Relaxed structures: I4/mmm VNi3(101) on R-3m KBiS2(10-14)

5 cells of VNi3(101) on 2 of KBiS2(10-14), with [10-1] along [1-210]; the film is strained by +3.8% and +0.5% in the plane and −1.4% along its normal. The learned potential PET-MAD placed the film on the substrate, for up to three pairs of terminations. DFT then relaxed up to 6 Å on each side of the interface, with the rest of the substrate held and the rest of the film rigid, and the same atoms of each slab alone.

The interface (14 Bi, 14 K, 60 Ni, 28 S and 20 V atoms), relaxed in r2SCAN+rVV10:
136
Lattice="-8.2157 0 0 -4.1079 -8.7516 0 0 0 46.08" pbc="T T F"
K -8.212 -2.824 7.105
K -4.104 -2.824 7.105
S -6.163 -0.383 7.208
S -2.055 -0.383 7.208
Bi -8.219 -7.328 7.4
Bi -4.111 -7.328 7.4
S -10.268 -5.202 7.454
S -6.161 -5.202 7.454
S -8.214 -7.258 10.007
S -4.106 -7.258 10.007
Bi -10.268 -5.18 10.128
Bi -6.16 -5.18 10.128
S -8.214 -3.292 10.349
S -4.106 -3.292 10.349
K -6.158 -0.918 10.26
K -2.05 -0.918 10.26
S -10.27 -5.303 13.108
S -6.162 -5.303 13.108
K -8.216 -7.713 13.251
K -4.108 -7.713 13.251
Bi -8.216 -3.337 13.251
Bi -4.108 -3.337 13.251
S -6.162 -1.371 13.394
S -2.054 -1.371 13.394
S -8.216 -3.375 16.098
S -4.108 -3.375 16.098
K -10.27 -5.785 16.241
K -6.162 -5.785 16.241
Bi -6.162 -1.409 16.241
Bi -2.054 -1.409 16.241
S -8.216 -8.194 16.384
S -4.108 -8.194 16.384
S -6.162 -1.446 19.087
S -2.054 -1.446 19.087
Bi -8.216 -8.232 19.23
Bi -4.108 -8.232 19.23
K -8.216 -3.856 19.23
K -4.108 -3.856 19.23
S -10.27 -6.266 19.373
S -6.162 -6.266 19.373
S -4.102 -8.292 21.95
S -8.191 -8.231 22.016
Bi -6.249 -6.206 21.984
Bi -10.292 -6.14 21.965
S -8.224 -4.382 22.264
S -4.083 -4.365 22.255
K -6.133 -1.895 22.702
K -2.05 -1.869 22.814
K -4.143 -6.746 24.606
K -8.396 -6.777 25.206
Bi -8.047 -3.096 26.314
Bi -3.953 -1.735 26.305
S -5.933 -8.431 26.368
S -5.925 -5.136 26.385
S -11.01 -8.459 26.643
S -2.795 -5.105 26.66
Ni -5.485 -3.348 27.644
Ni -1.376 -1.466 27.641
Ni -5.287 -6.793 27.686
Ni -9.214 -8.559 27.775
Ni -9.208 -5.016 27.779
V -10.935 -6.785 28.261
V -2.877 -3.431 28.313
V -6.985 -1.382 28.313
V -6.986 -8.499 28.421
V -6.979 -5.083 28.432
Ni -4.54 -8.53 29.189
Ni -8.588 -6.788 29.181
Ni -4.54 -5.05 29.188
Ni -8.656 -3.19 29.151
Ni -4.55 -1.627 29.152
Ni -6.185 -6.793 29.94
Ni -6.229 -3.275 29.91
Ni -2.122 -1.544 29.911
Ni -10.293 -8.548 29.972
Ni -10.294 -5.024 29.971
Ni -7.878 -8.568 30.688
Ni -3.752 -6.788 30.65
Ni -7.881 -5.006 30.688
Ni -3.759 -3.304 30.668
Ni -7.867 -1.521 30.671
V -5.456 -8.56 31.461
V -9.56 -6.79 31.468
V -5.457 -5.015 31.458
V -9.556 -3.277 31.456
V -5.45 -1.546 31.455
Ni -11.239 -8.533 32.221
Ni -7.131 -6.785 32.212
Ni -3.026 -5.042 32.22
Ni -7.128 -3.275 32.219
Ni -3.019 -1.549 32.219
Ni -8.801 -8.538 32.984
Ni -4.694 -6.788 32.984
Ni -8.801 -5.037 32.984
Ni -4.694 -3.287 32.984
Ni -8.801 -1.537 32.984
Ni -6.348 -8.538 33.753
Ni -10.456 -6.788 33.753
Ni -6.348 -5.037 33.753
Ni -2.24 -3.287 33.753
Ni -6.348 -1.537 33.753
V -12.144 -8.539 34.506
V -8.037 -6.788 34.506
V -3.929 -5.038 34.506
V -8.037 -3.288 34.506
V -3.929 -1.537 34.506
Ni -9.723 -8.539 35.288
Ni -5.616 -6.788 35.288
Ni -9.723 -5.038 35.288
Ni -5.616 -3.288 35.288
Ni -1.508 -1.537 35.288
Ni -7.274 -8.539 36.02
Ni -11.382 -6.788 36.02
Ni -7.274 -5.038 36.02
Ni -3.166 -3.287 36.02
Ni -7.274 -1.537 36.02
Ni -4.821 -8.539 36.767
Ni -8.929 -6.788 36.767
Ni -4.821 -5.038 36.767
Ni -8.929 -3.288 36.767
Ni -4.821 -1.537 36.767
V -10.627 -8.538 37.625
V -6.519 -6.788 37.625
V -2.411 -5.038 37.625
V -6.519 -3.287 37.625
V -2.411 -1.537 37.625
Ni -8.162 -8.54 38.261
Ni -4.054 -6.789 38.261
Ni -8.162 -5.039 38.261
Ni -4.054 -3.289 38.261
Ni -8.162 -1.538 38.261
Ni -5.738 -8.539 38.994
Ni -9.846 -6.788 38.994
Ni -5.738 -5.038 38.994
Ni -1.63 -3.288 38.994
Ni -5.738 -1.537 38.994

The strained slab of I4/mmm VNi3(101) alone (60 Ni and 20 V atoms), relaxed in r2SCAN+rVV10:
80
Lattice="-8.2157 0 0 -4.1079 -8.7516 0 0 0 25.6" pbc="T T F"
Ni -9.503 -8.547 7.162
Ni -5.395 -6.796 7.162
Ni -9.503 -5.046 7.162
Ni -5.395 -3.296 7.162
Ni -1.287 -1.545 7.162
V -7.007 -8.544 7.887
V -11.115 -6.794 7.887
V -7.007 -5.043 7.887
V -2.899 -3.293 7.887
V -7.007 -1.543 7.887
Ni -4.529 -8.549 8.549
Ni -8.637 -6.799 8.549
Ni -4.529 -5.048 8.549
Ni -8.637 -3.298 8.549
Ni -4.529 -1.548 8.549
Ni -10.337 -8.543 9.368
Ni -6.229 -6.793 9.368
Ni -10.337 -5.043 9.368
Ni -6.229 -3.292 9.368
Ni -2.121 -1.542 9.368
Ni -7.889 -8.548 10.119
Ni -3.781 -6.798 10.119
Ni -7.889 -5.048 10.119
Ni -3.781 -3.297 10.119
Ni -7.889 -1.547 10.119
V -5.452 -8.546 10.907
V -9.56 -6.796 10.907
V -5.452 -5.045 10.907
V -9.56 -3.295 10.907
V -5.452 -1.545 10.907
Ni -11.238 -8.546 11.663
Ni -7.13 -6.795 11.663
Ni -3.022 -5.045 11.663
Ni -7.13 -3.294 11.663
Ni -3.022 -1.544 11.663
Ni -8.805 -8.544 12.427
Ni -4.697 -6.794 12.427
Ni -8.805 -5.044 12.427
Ni -4.697 -3.293 12.427
Ni -8.805 -1.543 12.427
Ni -6.352 -8.544 13.196
Ni -10.46 -6.794 13.196
Ni -6.352 -5.044 13.196
Ni -2.244 -3.293 13.196
Ni -6.352 -1.543 13.196
V -12.148 -8.545 13.949
V -8.04 -6.795 13.949
V -3.932 -5.044 13.949
V -8.04 -3.294 13.949
V -3.932 -1.544 13.949
Ni -9.727 -8.545 14.731
Ni -5.619 -6.794 14.731
Ni -9.727 -5.044 14.731
Ni -5.619 -3.294 14.731
Ni -1.511 -1.543 14.731
Ni -7.277 -8.545 15.463
Ni -11.385 -6.794 15.463
Ni -7.277 -5.044 15.463
Ni -3.169 -3.294 15.463
Ni -7.277 -1.543 15.463
Ni -4.824 -8.545 16.21
Ni -8.932 -6.795 16.21
Ni -4.824 -5.044 16.21
Ni -8.932 -3.294 16.21
Ni -4.824 -1.544 16.21
V -10.63 -8.545 17.068
V -6.522 -6.794 17.068
V -2.415 -5.044 17.068
V -6.522 -3.294 17.068
V -2.415 -1.543 17.068
Ni -8.165 -8.546 17.703
Ni -4.058 -6.795 17.703
Ni -8.165 -5.045 17.703
Ni -4.058 -3.295 17.703
Ni -8.165 -1.545 17.703
Ni -5.742 -8.545 18.437
Ni -9.85 -6.794 18.437
Ni -5.742 -5.044 18.437
Ni -1.634 -3.294 18.437
Ni -5.742 -1.543 18.437

The interface (14 Bi, 14 K, 60 Ni, 28 S and 20 V atoms), relaxed in r2SCAN+rVV10:
136
Lattice="-8.2157 0 0 -4.1079 -8.7516 0 0 0 46.08" pbc="T T F"
K -8.212 -2.824 7.094
K -4.104 -2.824 7.094
S -6.163 -0.383 7.197
S -2.055 -0.383 7.197
Bi -8.219 -7.328 7.389
Bi -4.111 -7.328 7.389
S -10.268 -5.202 7.444
S -6.161 -5.202 7.444
S -8.214 -7.258 9.996
S -4.106 -7.258 9.996
Bi -10.268 -5.18 10.118
Bi -6.16 -5.18 10.118
K -6.158 -0.918 10.25
K -2.05 -0.918 10.25
S -8.214 -3.292 10.339
S -4.106 -3.292 10.339
S -10.27 -5.303 13.097
S -6.162 -5.303 13.097
K -8.216 -7.713 13.241
K -4.108 -7.713 13.241
Bi -8.216 -3.337 13.241
Bi -4.108 -3.337 13.241
S -6.162 -1.371 13.384
S -2.054 -1.371 13.384
S -8.216 -3.375 16.087
S -4.108 -3.375 16.087
K -10.27 -5.785 16.23
K -6.162 -5.785 16.23
Bi -6.162 -1.409 16.23
Bi -2.054 -1.409 16.23
S -8.216 -8.194 16.373
S -4.108 -8.194 16.373
S -6.162 -1.446 19.077
S -2.054 -1.446 19.077
Bi -8.216 -8.232 19.22
Bi -4.108 -8.232 19.22
K -8.216 -3.856 19.22
K -4.108 -3.856 19.22
S -10.27 -6.266 19.363
S -6.162 -6.266 19.363
S -8.171 -8.278 21.939
S -4.108 -8.257 21.964
Bi -6.203 -6.176 21.959
Bi -10.323 -6.146 22.007
S -8.2 -4.382 22.227
S -4.114 -4.378 22.231
K -6.132 -1.866 22.574
K -2.02 -1.922 22.651
K -8.288 -7.106 24.787
K -4.259 -7.104 24.923
S -10.3 -5.094 25.529
S -6.195 -0.396 25.524
Bi -3.674 -3.003 26.053
Bi -7.766 -2.513 26.062
S -6.489 -5.479 26.465
S -2.382 -0.028 26.457
V -10.236 -5.375 27.761
V -5.87 -3.714 27.784
V -1.769 -1.793 27.785
V -6.134 -0.127 27.761
V -5.787 -7.128 27.898
Ni -3.464 -7.121 28.523
Ni -7.601 -5.402 28.458
Ni -3.442 -3.603 28.535
Ni -7.554 -1.891 28.537
Ni -3.495 -0.093 28.455
Ni -9.281 -7.123 29.134
Ni -9.255 -3.658 29.186
Ni -5.146 -1.836 29.181
Ni -5.088 -5.341 29.326
Ni -0.983 -0.153 29.32
Ni -6.846 -7.124 30.011
Ni -6.824 -3.651 30.012
Ni -2.714 -1.844 30.011
Ni -2.703 -5.365 30.054
Ni -6.812 -0.126 30.054
V -4.393 -7.121 30.838
V -8.51 -5.38 30.764
V -4.402 -3.576 30.818
V -8.508 -1.914 30.82
V -4.4 -0.111 30.765
Ni -1.97 -3.61 31.549
Ni -6.076 -1.878 31.549
Ni -10.179 -7.12 31.552
Ni -6.087 -5.376 31.572
Ni -1.979 -0.113 31.572
Ni -7.758 -7.12 32.31
Ni -3.653 -5.361 32.317
Ni -7.751 -3.633 32.314
Ni -3.644 -1.854 32.312
Ni -7.761 -0.126 32.319
Ni -5.319 -7.118 33.094
Ni -9.427 -5.368 33.094
Ni -5.319 -3.617 33.094
Ni -1.212 -1.867 33.094
Ni -5.319 -0.117 33.094
V -11.084 -7.118 33.867
V -6.977 -5.368 33.867
V -2.869 -3.618 33.867
V -6.977 -1.867 33.867
V -2.869 -0.117 33.867
Ni -8.663 -7.119 34.612
Ni -4.555 -5.368 34.612
Ni -8.663 -3.618 34.612
Ni -4.555 -1.868 34.612
Ni -0.447 -0.117 34.612
Ni -6.232 -7.117 35.379
Ni -10.34 -5.367 35.379
Ni -6.232 -3.617 35.379
Ni -2.125 -1.866 35.379
Ni -6.232 -0.116 35.379
Ni -3.784 -7.118 36.113
Ni -7.892 -5.368 36.113
Ni -3.784 -3.617 36.113
Ni -7.892 -1.867 36.113
Ni -3.784 -0.117 36.113
V -9.554 -7.119 36.959
V -5.447 -5.369 36.959
V -9.554 -3.618 36.959
V -5.447 -1.868 36.959
V -1.339 -0.118 36.959
Ni -7.168 -7.119 37.648
Ni -3.06 -5.369 37.648
Ni -7.168 -3.619 37.648
Ni -3.06 -1.868 37.648
Ni -7.168 -0.118 37.648
Ni -4.718 -7.119 38.419
Ni -8.826 -5.368 38.419
Ni -4.718 -3.618 38.419
Ni -8.826 -1.867 38.419
Ni -4.718 -0.117 38.419
Ni -10.481 -7.119 39.012
Ni -6.373 -5.368 39.012
Ni -2.265 -3.618 39.012
Ni -6.373 -1.867 39.012
Ni -2.265 -0.117 39.012

The strained slab of I4/mmm VNi3(101) alone (60 Ni and 20 V atoms), relaxed in r2SCAN+rVV10:
80
Lattice="-8.2157 0 0 -4.1079 -8.7516 0 0 0 25.6" pbc="T T F"
V -6.027 -7.124 7.251
V -10.134 -5.374 7.251
V -6.027 -3.624 7.251
V -1.922 -1.873 7.251
V -6.027 -0.123 7.251
Ni -3.462 -7.125 7.802
Ni -7.57 -5.375 7.802
Ni -3.462 -3.625 7.802
Ni -7.569 -1.874 7.802
Ni -3.462 -0.124 7.802
Ni -9.225 -7.126 8.528
Ni -5.117 -5.375 8.528
Ni -9.225 -3.624 8.527
Ni -5.117 -1.875 8.527
Ni -1.009 -0.125 8.527
Ni -6.838 -7.126 9.359
Ni -2.73 -5.376 9.359
Ni -6.838 -3.626 9.359
Ni -2.73 -1.875 9.359
Ni -6.838 -0.125 9.359
V -4.412 -7.123 10.136
V -8.52 -5.372 10.136
V -4.412 -3.622 10.137
V -8.52 -1.872 10.137
V -4.412 -0.121 10.137
Ni -10.198 -7.123 10.884
Ni -6.091 -5.373 10.884
Ni -1.983 -3.623 10.884
Ni -6.09 -1.873 10.884
Ni -1.983 -0.122 10.884
Ni -7.765 -7.122 11.644
Ni -3.657 -5.372 11.644
Ni -7.765 -3.622 11.644
Ni -3.657 -1.871 11.644
Ni -7.765 -0.121 11.644
Ni -5.33 -7.121 12.419
Ni -9.438 -5.37 12.419
Ni -5.33 -3.62 12.419
Ni -1.223 -1.87 12.419
Ni -5.33 -0.12 12.419
V -11.095 -7.121 13.192
V -6.988 -5.371 13.192
V -2.88 -3.62 13.192
V -6.988 -1.87 13.192
V -2.88 -0.12 13.192
Ni -8.674 -7.122 13.937
Ni -4.566 -5.371 13.937
Ni -8.674 -3.621 13.937
Ni -4.566 -1.871 13.937
Ni -0.458 -0.12 13.937
Ni -6.244 -7.12 14.704
Ni -10.351 -5.37 14.704
Ni -6.244 -3.619 14.704
Ni -2.136 -1.869 14.704
Ni -6.244 -0.119 14.704
Ni -3.795 -7.121 15.438
Ni -7.903 -5.371 15.438
Ni -3.795 -3.62 15.438
Ni -7.903 -1.87 15.438
Ni -3.795 -0.12 15.438
V -9.565 -7.122 16.284
V -5.457 -5.371 16.284
V -9.565 -3.621 16.284
V -5.457 -1.871 16.284
V -1.35 -0.12 16.284
Ni -7.179 -7.122 16.973
Ni -3.071 -5.372 16.973
Ni -7.179 -3.622 16.973
Ni -3.071 -1.871 16.973
Ni -7.179 -0.121 16.973
Ni -4.729 -7.121 17.744
Ni -8.837 -5.371 17.744
Ni -4.729 -3.621 17.744
Ni -8.837 -1.87 17.744
Ni -4.729 -0.12 17.744
Ni -10.492 -7.121 18.337
Ni -6.384 -5.371 18.337
Ni -2.276 -3.621 18.337
Ni -6.384 -1.87 18.337
Ni -2.276 -0.12 18.337

The interface (14 Bi, 14 K, 60 Ni, 28 S and 20 V atoms), relaxed in r2SCAN+rVV10:
136
Lattice="-8.2157 0 0 -4.1079 -8.7516 0 0 0 44.8" pbc="T T F"
K -8.212 -2.824 6.636
K -4.104 -2.824 6.636
S -6.163 -0.383 6.739
S -2.055 -0.383 6.739
Bi -8.219 -7.328 6.931
Bi -4.111 -7.328 6.931
S -10.268 -5.202 6.985
S -6.161 -5.202 6.985
S -8.214 -7.258 9.538
S -4.106 -7.258 9.538
Bi -10.268 -5.18 9.659
Bi -6.16 -5.18 9.659
K -6.158 -0.918 9.791
K -2.05 -0.918 9.791
S -8.214 -3.292 9.88
S -4.106 -3.292 9.88
S -10.27 -5.303 12.639
S -6.162 -5.303 12.639
K -8.216 -7.713 12.782
K -4.108 -7.713 12.782
Bi -8.216 -3.337 12.782
Bi -4.108 -3.337 12.782
S -6.162 -1.371 12.925
S -2.054 -1.371 12.925
S -8.216 -3.375 15.629
S -4.108 -3.375 15.629
K -10.27 -5.785 15.772
K -6.162 -5.785 15.772
Bi -6.162 -1.409 15.772
Bi -2.054 -1.409 15.772
S -8.216 -8.194 15.915
S -4.108 -8.194 15.915
S -6.162 -1.446 18.618
S -2.054 -1.446 18.618
Bi -8.216 -8.232 18.762
Bi -4.108 -8.232 18.762
K -8.216 -3.856 18.762
K -4.108 -3.856 18.762
S -10.27 -6.266 18.905
S -6.162 -6.266 18.905
S -8.236 -8.265 21.537
S -4.178 -8.281 21.549
Bi -10.175 -6.119 21.558
Bi -6.074 -6.191 21.682
S -8.256 -4.34 21.772
S -4.082 -4.336 21.755
K -2.041 -1.965 21.774
K -6.181 -1.907 21.825
K -11.817 -7.768 24.51
K -3.357 -0.024 24.473
S -6.141 -6.154 24.644
Bi -7.108 -3.762 25.139
Bi -3.723 -4.265 25.53
S -1.502 -2.162 25.702
S -9.504 -6.086 25.849
S -5.833 -0.85 25.814
Ni -9.256 -4.103 26.662
Ni -5.371 -6.035 26.777
Ni -5.272 -2.645 26.832
Ni -9.276 -7.857 26.925
Ni -1.124 -0.513 26.954
Ni -2.837 -5.931 27.501
Ni -2.843 -2.469 27.519
Ni -6.996 -0.713 27.627
Ni -6.935 -7.702 27.697
Ni -6.955 -4.24 27.659
V -8.571 -5.943 28.24
V -4.489 -7.588 28.328
V -8.582 -2.421 28.279
V -4.449 -0.787 28.274
V -4.527 -4.292 28.353
Ni -10.285 -7.695 29.129
Ni -6.173 -5.956 29.144
Ni -2.027 -4.212 29.073
Ni -6.186 -2.471 29.14
Ni -2.086 -0.731 29.14
Ni -3.694 -2.489 29.841
Ni -7.847 -7.719 29.878
Ni -3.66 -5.937 29.873
Ni -7.822 -4.195 29.883
Ni -7.824 -0.701 29.864
Ni -5.38 -7.707 30.624
Ni -9.47 -5.949 30.604
Ni -5.38 -4.214 30.636
Ni -1.262 -2.462 30.601
Ni -5.372 -0.72 30.599
V -11.168 -7.719 31.382
V -7.071 -5.965 31.391
V -2.941 -4.199 31.377
V -7.07 -2.459 31.389
V -2.967 -0.707 31.381
Ni -8.739 -7.709 32.161
Ni -4.631 -5.958 32.161
Ni -8.739 -4.208 32.161
Ni -4.631 -2.458 32.161
Ni -0.523 -0.707 32.161
Ni -6.287 -7.708 32.931
Ni -10.395 -5.958 32.931
Ni -6.287 -4.208 32.931
Ni -2.179 -2.457 32.931
Ni -6.287 -0.707 32.931
Ni -3.858 -7.708 33.683
Ni -7.966 -5.958 33.683
Ni -3.858 -4.208 33.683
Ni -7.966 -2.458 33.683
Ni -3.858 -0.707 33.683
V -9.655 -7.709 34.433
V -5.547 -5.958 34.433
V -9.655 -4.208 34.433
V -5.547 -2.458 34.433
V -1.439 -0.708 34.433
Ni -7.211 -7.709 35.226
Ni -3.103 -5.959 35.226
Ni -7.211 -4.209 35.226
Ni -3.103 -2.458 35.226
Ni -7.211 -0.708 35.226
Ni -4.748 -7.708 35.978
Ni -8.856 -5.957 35.978
Ni -4.748 -4.207 35.978
Ni -8.856 -2.457 35.978
Ni -4.748 -0.706 35.978
Ni -10.557 -7.709 36.795
Ni -6.449 -5.958 36.795
Ni -2.341 -4.208 36.795
Ni -6.449 -2.458 36.795
Ni -2.341 -0.707 36.795
V -8.101 -7.709 37.461
V -3.993 -5.958 37.461
V -8.101 -4.208 37.461
V -3.993 -2.458 37.461
V -8.101 -0.708 37.461
Ni -5.553 -7.71 38.191
Ni -9.661 -5.96 38.191
Ni -5.553 -4.21 38.191
Ni -1.445 -2.459 38.191
Ni -5.553 -0.709 38.191

The strained slab of I4/mmm VNi3(101) alone (60 Ni and 20 V atoms), relaxed in r2SCAN+rVV10:
80
Lattice="-8.2157 0 0 -4.1079 -8.7516 0 0 0 25.6" pbc="T T F"
Ni -9.364 -7.714 7.13
Ni -5.258 -5.96 7.13
Ni -9.365 -4.213 7.13
Ni -5.257 -2.464 7.13
Ni -1.15 -0.714 7.13
Ni -6.955 -7.708 7.864
Ni -2.849 -5.959 7.864
Ni -6.957 -4.207 7.864
Ni -2.849 -2.458 7.864
Ni -6.957 -0.708 7.863
V -4.487 -7.713 8.511
V -8.594 -5.962 8.511
V -4.486 -4.212 8.512
V -8.594 -2.462 8.511
V -4.486 -0.712 8.511
Ni -10.286 -7.715 9.365
Ni -6.178 -5.964 9.365
Ni -2.07 -4.214 9.365
Ni -6.178 -2.463 9.365
Ni -2.071 -0.714 9.365
Ni -7.821 -7.713 10.118
Ni -3.713 -5.963 10.118
Ni -7.821 -4.213 10.119
Ni -3.713 -2.462 10.118
Ni -7.821 -0.712 10.117
Ni -5.376 -7.715 10.86
Ni -9.484 -5.965 10.86
Ni -5.376 -4.215 10.86
Ni -1.268 -2.464 10.86
Ni -5.376 -0.714 10.86
V -11.17 -7.716 11.623
V -7.063 -5.966 11.624
V -2.955 -4.215 11.623
V -7.063 -2.465 11.624
V -2.955 -0.715 11.624
Ni -8.744 -7.715 12.407
Ni -4.636 -5.965 12.407
Ni -8.744 -4.215 12.407
Ni -4.636 -2.464 12.407
Ni -0.528 -0.714 12.407
Ni -6.292 -7.715 13.177
Ni -10.4 -5.965 13.177
Ni -6.292 -4.214 13.177
Ni -2.184 -2.464 13.177
Ni -6.292 -0.714 13.177
Ni -3.863 -7.715 13.929
Ni -7.971 -5.965 13.929
Ni -3.863 -4.215 13.929
Ni -7.971 -2.464 13.929
Ni -3.863 -0.714 13.929
V -9.66 -7.715 14.679
V -5.552 -5.965 14.679
V -9.66 -4.215 14.679
V -5.552 -2.465 14.679
V -1.444 -0.714 14.679
Ni -7.216 -7.716 15.472
Ni -3.108 -5.966 15.472
Ni -7.216 -4.215 15.472
Ni -3.108 -2.465 15.472
Ni -7.216 -0.715 15.472
Ni -4.753 -7.715 16.224
Ni -8.861 -5.964 16.224
Ni -4.753 -4.214 16.224
Ni -8.861 -2.463 16.224
Ni -4.753 -0.713 16.224
Ni -10.562 -7.715 17.041
Ni -6.454 -5.965 17.041
Ni -2.346 -4.215 17.041
Ni -6.454 -2.464 17.041
Ni -2.346 -0.714 17.041
V -8.106 -7.715 17.707
V -3.998 -5.965 17.707
V -8.106 -4.215 17.707
V -3.998 -2.465 17.707
V -8.106 -0.714 17.707
Ni -5.558 -7.717 18.437
Ni -9.666 -5.967 18.437
Ni -5.558 -4.216 18.437
Ni -1.45 -2.466 18.437
Ni -5.558 -0.716 18.437
